Relaxed surfaces of Ta5Nb3O12 (R-3)

Miller indices refer to the conventional cell with roughly a = 8.0 Å, c = 29.0 Å. A slab's termination, or an adsorbate's site, needn't be the most stable one. Unless it was free, the lattice is the bulk crystal's, which may come from another functional.

A (01-12) slab (12 Nb, 48 O and 20 Ta atoms), relaxed in r2SCAN:
80
Lattice="8.065 0 0 0 10.7473 0 0 0 26.5473" pbc="T T F"
O 7.938 1.206 7.533
O 3.864 6.584 7.539
O 3.284 3.555 7.905
O 7.354 8.917 7.887
Ta 4.783 5.046 8.307
Nb 0.794 10.414 8.303
O 6.513 6.165 8.63
O 2.503 0.768 8.683
O 5.835 3.238 8.727
O 1.783 8.562 8.787
Ta 4.118 2.071 8.864
Ta 0.048 7.419 8.856
O 5.404 0.584 9.033
O 1.335 5.932 9.062
Nb 7.224 1.597 9.265
Ta 3.163 6.945 9.305
Ta 2.461 4.332 9.781
Nb 6.495 9.714 9.755
O 0.66 2.923 9.979
O 4.676 8.269 9.974
Nb 1.605 1.052 10.505
Ta 5.631 6.42 10.495
O 3.254 2.428 10.617
O 7.295 7.768 10.604
Ta 4.995 3.728 10.821
Nb 0.945 9.107 10.834
O 6.814 4.895 11.269
O 2.766 10.248 11.292
O 6.53 2.248 11.399
O 2.507 7.593 11.41
O 1.625 4.641 11.736
O 5.644 10.02 11.699
Nb 7.363 0.391 11.916
Ta 8.06 3.601 11.855
Ta 3.35 5.751 11.922
Ta 4.032 8.972 11.851
O 0.892 1.736 12.388
O 4.943 7.089 12.364
O 4.338 4.06 12.808
O 0.27 9.456 12.819
O 7.76 3.661 13.739
O 3.763 9.012 13.729
O 7.154 0.632 14.183
O 3.141 5.985 14.159
Ta 0.683 1.97 14.625
Nb 4.734 7.33 14.631
Ta 4.037 4.12 14.692
Ta 0.001 9.496 14.697
O 2.408 3.081 14.812
O 6.453 8.449 14.849
O 1.526 0.128 15.138
O 5.568 5.473 15.148
O 5.284 2.826 15.278
O 1.266 8.22 15.256
Ta 7.103 3.993 15.727
Nb 3.087 9.361 15.713
O 0.778 5.293 15.93
O 4.802 10.701 15.943
Nb 2.428 6.67 16.042
Ta 6.466 1.301 16.053
O 3.373 4.799 16.568
O 7.422 10.199 16.574
Ta 1.572 3.389 16.766
Nb 5.602 8.755 16.792
Ta 0.869 0.776 17.242
Nb 4.874 6.124 17.282
O 2.697 1.789 17.486
O 6.694 7.138 17.514
Ta 3.984 0.302 17.691
Ta 7.979 5.65 17.684
O 6.262 4.484 17.821
O 2.249 9.906 17.76
O 5.584 1.557 17.918
O 1.53 6.953 17.865
Ta 7.314 2.676 18.24
Nb 3.239 8.054 18.244
O 0.749 4.166 18.642
O 4.743 9.551 18.66
O 0.168 1.138 19.008
O 4.159 6.515 19.014

A (12-38) slab (30 Nb, 120 O and 50 Ta atoms), relaxed in r2SCAN:
200
Lattice="13.4368 0 0 3.7554 19.0152 0 0 0 26.0571" pbc="T T F"
O 6.987 13.314 6.551
O 13.261 13.334 6.713
O 15.209 14.778 6.769
O 14.091 16.949 7.586
O 16.913 18.211 7.631
O 10.17 18.32 7.608
Nb 8.488 12.472 7.735
O 7.469 16.886 7.673
Nb 5.716 12.246 7.842
Ta 6.449 14.803 7.751
Ta 13.353 15.093 7.753
O 4.686 15.587 7.799
Nb 16.154 16.375 7.778
O 10.43 11.876 7.908
Ta 12.477 12.078 7.946
Ta 15.228 13.088 7.875
O 11.399 15.617 7.885
Ta 9.482 16.518 7.864
O 8.562 14.549 7.991
O 3.596 12.287 8.091
O 11.124 0.434 9.48
Nb 7.434 10.919 9.53
Ta 10.074 18.531 9.535
Nb 16.798 18.473 9.503
O 4.393 0.397 9.606
O 6.766 1.723 9.615
Ta 14.17 10.872 9.631
Ta 7.538 17.384 9.623
Nb 14.264 17.387 9.605
O 12.265 4.02 9.722
O 5.491 4.095 9.682
O 6.672 15.389 9.728
O 1.556 5.506 9.843
O 8.311 5.509 9.782
O 13.268 15.498 9.799
O 13.352 1.722 9.929
Ta 11.327 2.302 9.882
O 9.527 2.919 9.866
Nb 7.557 3.706 9.915
O 6.726 8.982 9.87
O 5.611 11.734 9.891
O 8.467 12.672 9.893
Nb 4.414 15.88 9.936
Ta 4.831 2.274 10.03
O 2.817 2.87 10.044
Ta 0.941 3.679 9.998
O 13.534 8.937 9.97
O 2.755 10.325 9.979
O 9.508 10.322 9.993
O 12.39 11.579 10.006
Ta 10.483 12.051 10.007
O 15.13 12.608 10.008
Nb 15.276 14.797 10.034
Ta 11.175 15.978 9.951
O 5.353 17.869 10.01
O 12.053 17.945 10.007
Ta 8.685 14.851 10.056
Ta 3.729 12.067 10.168
O 10.583 14.028 10.203
O 3.864 13.971 10.385
Ta 6.597 8.495 11.628
Nb 8.203 5.693 11.685
O 12.922 6.519 11.732
O 6.262 6.572 11.655
Ta 13.319 8.427 11.71
Nb 15.962 16.877 11.748
O 11.478 2.467 11.782
Ta 12.379 4.534 11.836
Nb 5.643 4.598 11.807
Ta 1.464 5.65 11.784
Ta 9.27 16.911 11.782
O 7.336 17.621 11.822
O 14.052 17.676 11.764
O 16.975 18.74 11.817
O 10.216 18.775 11.787
Nb 6.712 1.948 11.942
O 7.527 10.372 11.895
O 4.628 2.608 11.967
Nb 9.257 3.114 12.045
O 8.555 7.927 12.008
O 14.26 10.36 11.978
O 10.336 11.783 11.997
O 4.594 16.297 12.023
O 11.295 16.334 12.016
O 8.734 1.115 12.092
Ta 13.533 1.902 12.087
Ta 2.552 3.104 12.098
O 1.807 7.857 12.1
O 4.781 9.019 12.147
O 11.508 9.065 12.138
Ta 9.559 9.833 12.109
O 3.607 11.692 12.058
O 8.523 14.924 12.098
Ta 5.519 18.156 12.066
Ta 12.263 18.24 12.073
O 2.015 1.066 12.159
O 3.414 5.036 12.22
O 10.181 5.023 12.155
Nb 2.836 9.757 12.174
O 15.233 14.907 12.151
O 6.767 8.699 13.837
Ta 14.059 3.902 13.948
Nb 7.345 3.978 13.883
O 5.4 4.716 13.91
O 12.11 4.67 13.919
O 13.437 8.712 13.902
O 8.165 12.67 13.898
O 12.14 17.844 13.906
O 6.573 2.043 13.999
O 1.625 5.808 14.049
O 8.374 5.878 13.957
Ta 7.629 10.631 13.959
Nb 14.36 10.621 14.012
Ta 10.085 11.833 13.971
O 14.884 12.62 13.965
Ta 15.11 14.511 13.984
Ta 8.417 14.594 13.991
O 16.078 16.416 14.041
O 9.343 16.453 14.034
O 5.413 17.827 13.959
O 13.282 1.952 14.06
O 9.358 3.375 14.079
O 5.553 11.127 14.09
Nb 3.469 11.787 14.115
O 2.654 3.363 14.162
Nb 4.538 9.137 14.25
Ta 11.239 9.201 14.221
O 10.398 14.01 14.24
O 6.6 15.129 14.235
Ta 10.299 5.308 14.347
O 10.696 7.216 14.325
Ta 8.717 8.085 14.273
O 12.139 11.268 14.275
O 3.721 13.975 14.271
O 13.321 15.074 14.293
Ta 4.666 15.839 14.276
Nb 11.411 15.873 14.309
Ta 3.584 5.24 14.429
O 3.919 7.163 14.402
Nb 1.978 8.042 14.372
O 10.072 18.779 15.672
Ta 6.452 1.668 15.889
O 16.79 18.723 15.854
O 8.488 1.127 16.049
O 7.364 10.865 16.014
Ta 5.35 11.462 16.027
O 15.32 14.805 16.05
O 8.583 14.881 16.048
Ta 5.251 17.899 16.001
Nb 12.096 17.953 16.023
Ta 13.135 1.684 16.05
O 11.227 2.156 16.051
O 0.673 3.413 16.064
O 7.425 3.41 16.079
O 10.084 4.798 16.087
Nb 2.623 10.029 16.142
Ta 9.24 10.056 16.059
O 10.266 12.013 16.129
Ta 16.198 16.773 16.106
Nb 9.522 16.87 16.122
O 1.713 1.063 16.164
O 4.57 2.001 16.166
O 3.455 4.753 16.187
O 8.625 8.229 16.214
O 14.09 10.816 16.191
Ta 12.291 11.433 16.176
O 1.869 8.226 16.275
O 11.352 9.715 16.336
O 14.105 17.252 16.259
O 7.264 17.361 16.329
Ta 9.447 2.863 16.426
O 4.69 9.64 16.375
O 3.415 12.012 16.442
Ta 6.398 15.366 16.434
Nb 2.746 2.816 16.527
O 5.788 13.338 16.451
Ta 3.862 14.219 16.522
Nb 13.109 15.364 16.452
O 12.494 13.301 16.577
Nb 10.575 14.277 16.554
O 6.584 1.448 17.966
Ta 11.141 1.657 18.111
O 13.187 1.859 18.149
O 5.374 18.201 18.066
Ta 8.39 0.647 18.182
Nb 4.464 1.489 18.216
Ta 4.454 16.232 18.193
O 15.974 17.134 18.172
Nb 1.693 1.263 18.322
Nb 11.219 16.375 18.279
O 9.25 17.163 18.258
Ta 14.02 17.657 18.304
Ta 7.487 17.948 18.306
O 3.766 14.43 18.449
O 10.46 14.539 18.426
O 6.467 15.864 18.384
O 13.282 15.801 18.471
O 10.356 0.401 19.344
O 12.164 17.972 19.288
O 3.194 0.421 19.506
